Relaxed crystal structures

Sr2SiO4 (Imma), relaxed in r2SCAN:
{"group": "Imma", "cell": {"a": 6.596, "b": 12.706, "c": 9.606}, "sites": [["Sr", "4a", 0, 0, 0], ["Sr", "4e", 0, 0.25, 0.0734], ["Sr", "8g", 0.25, 0.617, 0.25], ["Si", "8h", 0, 0.1264, 0.3962], ["O", "4e", 0, 0.25, 0.3275], ["O", "4e", 0, 0.25, 0.812], ["O", "8h", 0, 0.0437, 0.2642], ["O", "16j", 0.2075, 0.1202, 0.4888]]}

Ca2GeO4 (Imma), relaxed in r2SCAN:
{"group": "Imma", "cell": {"a": 6.361, "b": 12.632, "c": 9.249}, "sites": [["Ca", "4a", 0, 0, 0], ["Ca", "4e", 0, 0.25, 0.0466], ["Ca", "8g", 0.25, 0.6243, 0.25], ["Ge", "8h", 0, 0.121, 0.3891], ["O", "4e", 0, 0.25, 0.2982], ["O", "4e", 0, 0.25, 0.7965], ["O", "8h", 0, 0.0197, 0.2575], ["O", "16j", 0.2305, 0.1222, 0.494]]}

Ca2SiO4 (Imma), relaxed in r2SCAN:
{"group": "Imma", "cell": {"a": 6.253, "b": 12.265, "c": 9.1}, "sites": [["Ca", "4a", 0, 0, 0], ["Ca", "4e", 0, 0.25, 0.0561], ["Ca", "8g", 0.25, 0.6208, 0.25], ["Si", "8h", 0, 0.1241, 0.3915], ["O", "4e", 0, 0.25, 0.3116], ["O", "4e", 0, 0.25, 0.8016], ["O", "8h", 0, 0.0309, 0.2616], ["O", "16j", 0.2184, 0.1215, 0.4904]]}

Sr2SnO4 (Imma), relaxed in r2SCAN:
{"group": "Imma", "cell": {"a": 6.882, "b": 13.773, "c": 9.983}, "sites": [["Sr", "4a", 0, 0, 0], ["Sr", "4e", 0, 0.25, 0.0447], ["Sr", "8g", 0.25, 0.6262, 0.25], ["Sn", "8h", 0, 0.119, 0.3882], ["O", "4e", 0, 0.25, 0.2958], ["O", "4e", 0, 0.25, 0.7972], ["O", "8h", 0, 0.014, 0.2549], ["O", "16j", 0.2374, 0.1224, 0.4964]]}
